Relaxed structures: P63/mmc Ti2AlC(0001) on F-43m BN(100)

5 cells of Ti2AlC(0001) on 6 of BN(100), with [1-100] along [01-1]; the film is strained by +0.4% and −3.4% in the plane and +0.9% along its normal. The learned potential PET-MAD placed the film on the substrate, for up to three pairs of terminations. DFT then relaxed up to 6 Å on each side of the interface, with the rest of the substrate held and the rest of the film rigid, and the same atoms of each slab alone.

The interface (10 Al, 48 B, 10 C, 48 N and 20 Ti atoms), relaxed in r2SCAN+rVV10:
136
Lattice="0 5.1061 0 -7.6592 -2.5531 0 0 0 40.32" pbc="T T F"
N -5.109 -1.272 6.538
N -2.555 1.281 6.538
N -0.002 3.834 6.538
B -6.102 -1.276 7.491
B -4.116 -1.275 7.491
B -6.669 1.278 7.491
B -3.549 1.277 7.491
B -1.563 1.278 7.491
B -0.996 3.83 7.491
N -6.384 0 8.316
N -3.83 0 8.316
N -1.278 0 8.316
N -6.383 2.553 8.316
N -3.831 2.553 8.316
N -1.277 2.553 8.316
B -5.106 0.021 9.24
B -2.553 -0.02 9.241
B 0 0.021 9.24
B -5.106 2.533 9.241
B 0 2.533 9.241
B -2.553 2.574 9.24
N -5.107 -1.276 10.121
N -5.107 1.276 10.131
N -2.554 1.277 10.121
N -0.001 1.276 10.131
N -2.554 3.829 10.131
N -0.001 3.83 10.121
B -6.383 -1.277 11.03
B -3.83 -1.276 11.03
B -6.383 1.276 11.03
B -3.83 1.276 11.03
B -1.276 1.276 11.03
B -1.276 3.83 11.03
N -6.383 0 11.933
N -3.83 0 11.933
N -1.276 0 11.933
N -6.383 2.553 11.933
N -3.83 2.553 11.933
N -1.276 2.553 11.933
B -5.106 0 12.836
B -2.553 0 12.836
B 0 0 12.836
B -5.106 2.553 12.836
B -2.553 2.553 12.836
B 0 2.553 12.836
N -5.106 -1.276 13.738
N -5.106 1.276 13.738
N -2.553 1.276 13.738
N 0 1.277 13.738
N -2.553 3.83 13.738
N 0 3.83 13.738
B -6.383 -1.277 14.641
B -3.83 -1.277 14.641
B -6.383 1.276 14.641
B -3.83 1.276 14.641
B -1.276 1.276 14.641
B -1.276 3.83 14.641
N -6.383 0 15.543
N -3.83 0 15.543
N -1.276 0 15.543
N -6.383 2.553 15.543
N -3.83 2.553 15.543
N -1.276 2.553 15.543
B -5.106 0 16.446
B -2.553 0 16.446
B 0 0 16.446
B -5.106 2.553 16.446
B -2.553 2.553 16.446
B 0 2.553 16.446
N -7.656 -1.276 17.346
N -5.106 -1.271 17.349
N -7.656 1.273 17.343
N -2.556 1.273 17.343
N -2.555 3.831 17.346
N -5.106 1.276 17.358
B -1.282 1.262 18.235
B -1.27 3.815 18.234
B -6.377 -1.262 18.252
B -3.834 -1.261 18.252
B -6.39 1.276 18.257
B -3.821 1.277 18.256
N -1.278 -0.03 19.132
N -1.274 2.524 19.132
N -6.382 0.008 19.183
N -3.828 0.009 19.183
N -6.39 2.572 19.155
N -3.821 2.573 19.154
B -2.54 -0.092 20.04
B -0.033 0.088 20.007
B -5.106 2.492 20.002
B -0.012 2.463 20.04
B -2.521 2.643 20.006
B -5.105 0.117 20.074
N -0.098 1.217 20.96
N -5.106 1.422 20.968
N -2.457 3.768 20.96
Ti -2.017 0.186 22.321
Ti -6.626 2.732 22.344
Ti -3.603 2.734 22.338
Ti -0.557 2.74 22.32
Ti -5.117 0.199 22.47
C -6.661 -0.665 23.546
C -3.569 -0.664 23.546
C -2.06 1.91 23.493
C -0.512 4.464 23.495
C -5.115 1.891 23.646
Ti -5.115 -1.509 24.71
Ti -6.681 1.042 24.705
Ti -3.552 1.041 24.704
Ti -0.531 1.057 24.699
Ti -2.043 3.606 24.7
Al -5.117 0.227 26.982
Al -2.053 0.227 26.982
Al -6.648 2.78 26.982
Al -3.585 2.78 26.982
Al -0.521 2.78 26.982
Ti -5.116 -1.486 29.244
Ti -6.648 1.067 29.244
Ti -3.584 1.067 29.244
Ti -0.52 1.067 29.244
Ti -2.052 3.62 29.244
C -6.647 -0.643 30.403
C -3.583 -0.643 30.403
C -5.115 1.91 30.403
C -2.051 1.91 30.403
C -0.52 4.463 30.403
Ti -5.115 0.203 31.576
Ti -2.052 0.203 31.576
Ti -6.647 2.756 31.576
Ti -3.584 2.756 31.576
Ti -0.52 2.756 31.576
Al -5.111 -1.521 33.824
Al -6.643 1.032 33.824
Al -3.579 1.032 33.824
Al -0.516 1.032 33.824
Al -2.047 3.585 33.824

The strained slab of P63/mmc Ti2AlC(0001) alone (10 Al, 10 C and 20 Ti atoms), relaxed in r2SCAN+rVV10:
40
Lattice="0 5.1061 0 -7.6592 -2.5531 0 0 0 25.6" pbc="T T F"
Ti -5.105 0.179 7.069
Ti -2.042 0.18 7.069
Ti -6.637 2.733 7.069
Ti -3.573 2.733 7.069
Ti -0.51 2.733 7.069
C -6.639 -0.664 8.212
C -3.576 -0.664 8.212
C -5.107 1.889 8.212
C -2.044 1.889 8.212
C -0.512 4.442 8.212
Ti -5.106 -1.509 9.392
Ti -6.638 1.044 9.392
Ti -3.575 1.044 9.392
Ti -0.511 1.044 9.392
Ti -2.043 3.597 9.392
Al -5.11 0.218 11.68
Al -2.047 0.218 11.68
Al -6.642 2.771 11.68
Al -3.579 2.771 11.68
Al -0.515 2.771 11.68
Ti -5.11 -1.495 13.942
Ti -6.641 1.058 13.942
Ti -3.578 1.058 13.942
Ti -0.514 1.058 13.942
Ti -2.046 3.611 13.942
C -6.641 -0.652 15.101
C -3.577 -0.652 15.101
C -5.109 1.901 15.101
C -2.045 1.901 15.101
C -0.514 4.455 15.101
Ti -5.109 0.194 16.274
Ti -2.046 0.194 16.274
Ti -6.641 2.747 16.274
Ti -3.578 2.747 16.274
Ti -0.514 2.747 16.274
Al -5.105 -1.53 18.522
Al -6.637 1.023 18.522
Al -3.573 1.023 18.522
Al -0.509 1.023 18.522
Al -2.041 3.576 18.522

The interface (10 Al, 48 B, 10 C, 48 N and 20 Ti atoms), relaxed in r2SCAN+rVV10:
136
Lattice="0 5.1061 0 -7.6592 -2.5531 0 0 0 40.32" pbc="T T F"
B -5.109 0.002 6.859
B -0.003 0.002 6.859
B -2.556 2.555 6.859
N -5.107 -1.267 7.24
N -5.107 1.27 7.242
N -2.554 1.286 7.24
N -0.001 1.27 7.242
N -2.554 3.823 7.242
N -0.001 3.839 7.24
B -6.383 -1.276 8.147
B -3.829 -1.276 8.147
B -6.382 1.277 8.147
B -3.83 1.277 8.147
B -1.276 1.277 8.147
B -1.277 3.83 8.147
N -6.395 0 9.054
N -3.817 0 9.055
N -1.289 0 9.054
N -6.37 2.553 9.055
N -3.842 2.553 9.054
N -1.264 2.553 9.055
B -7.658 0.001 9.961
B -5.106 0 9.961
B -2.552 0.001 9.961
B 0 0 9.961
B -5.105 2.554 9.961
B -2.553 2.553 9.961
N -5.106 -1.276 10.851
N -5.106 1.276 10.851
N -2.553 1.276 10.851
N 0 1.277 10.851
N -2.553 3.83 10.851
N 0 3.83 10.851
B -6.383 -1.277 11.753
B -3.83 -1.276 11.753
B -6.383 1.276 11.753
B -3.83 1.276 11.753
B -1.276 1.276 11.753
B -1.276 3.83 11.753
N -6.383 0 12.656
N -3.83 0 12.656
N -1.276 0 12.656
N -6.383 2.553 12.656
N -3.83 2.553 12.656
N -1.276 2.553 12.656
B -5.106 0 13.559
B -2.553 0 13.559
B 0 0 13.559
B -5.106 2.553 13.559
B -2.553 2.553 13.559
B 0 2.553 13.559
N -5.106 -1.276 14.461
N -5.106 1.276 14.461
N -2.553 1.276 14.461
N 0 1.277 14.461
N -2.553 3.83 14.461
N 0 3.83 14.461
B -6.383 -1.277 15.364
B -3.83 -1.277 15.364
B -6.383 1.276 15.364
B -3.83 1.276 15.364
B -1.276 1.276 15.364
B -1.276 3.83 15.364
N -6.383 0 16.267
N -3.83 0 16.267
N -1.276 0 16.267
N -6.383 2.553 16.267
N -3.83 2.553 16.267
N -1.276 2.553 16.267
B -7.649 0.002 17.16
B -5.106 0.01 17.184
B -2.564 0.001 17.16
B -7.652 2.544 17.159
B -2.56 2.542 17.16
B -5.106 2.558 17.189
N -7.652 -1.289 18.043
N -2.563 3.816 18.044
N -5.107 -1.253 18.095
N -7.646 1.274 18.059
N -5.107 1.279 18.115
N -2.567 1.272 18.059
B -1.264 1.246 18.918
B -1.29 3.799 18.917
B -6.431 -1.236 18.991
B -3.784 -1.237 18.992
B -6.384 1.293 19.036
B -3.83 1.292 19.036
N -1.227 -0.059 19.783
N -1.326 2.494 19.783
N -6.488 0.005 19.91
N -3.724 0.005 19.909
N -6.358 2.573 19.954
N -3.854 2.57 19.958
B -5.106 3.051 20.402
B -2.402 0.104 20.512
B -0.151 2.66 20.51
Ti -2.003 2.132 21.852
Ti -0.551 4.683 21.851
Ti -6.543 -0.529 22.064
Ti -3.665 -0.527 22.062
Ti -5.098 2.024 22.208
C -0.506 1.208 23.147
C -2.039 3.759 23.147
C -6.659 1.195 23.199
C -3.546 1.194 23.204
C -5.103 -1.408 23.38
Ti -2.024 0.353 24.324
Ti -0.522 2.909 24.322
Ti -6.693 -2.219 24.384
Ti -5.101 0.343 24.403
Ti -3.514 2.89 24.385
Al -6.637 -0.481 26.656
Al -3.574 -0.481 26.656
Al -5.105 2.072 26.656
Al -2.042 2.072 26.656
Al -0.51 4.625 26.656
Ti -6.636 -2.195 28.918
Ti -5.105 0.358 28.918
Ti -2.041 0.358 28.918
Ti -3.573 2.911 28.918
Ti -0.509 2.911 28.918
C -5.104 -1.351 30.077
C -6.636 1.202 30.077
C -3.572 1.202 30.077
C -0.508 1.202 30.077
C -2.04 3.755 30.077
Ti -6.636 -0.506 31.25
Ti -3.572 -0.506 31.25
Ti -5.104 2.047 31.25
Ti -2.041 2.047 31.25
Ti -0.509 4.601 31.25
Al -5.1 0.324 33.498
Al -2.036 0.324 33.498
Al -6.632 2.877 33.498
Al -3.568 2.877 33.498
Al -0.504 2.877 33.498
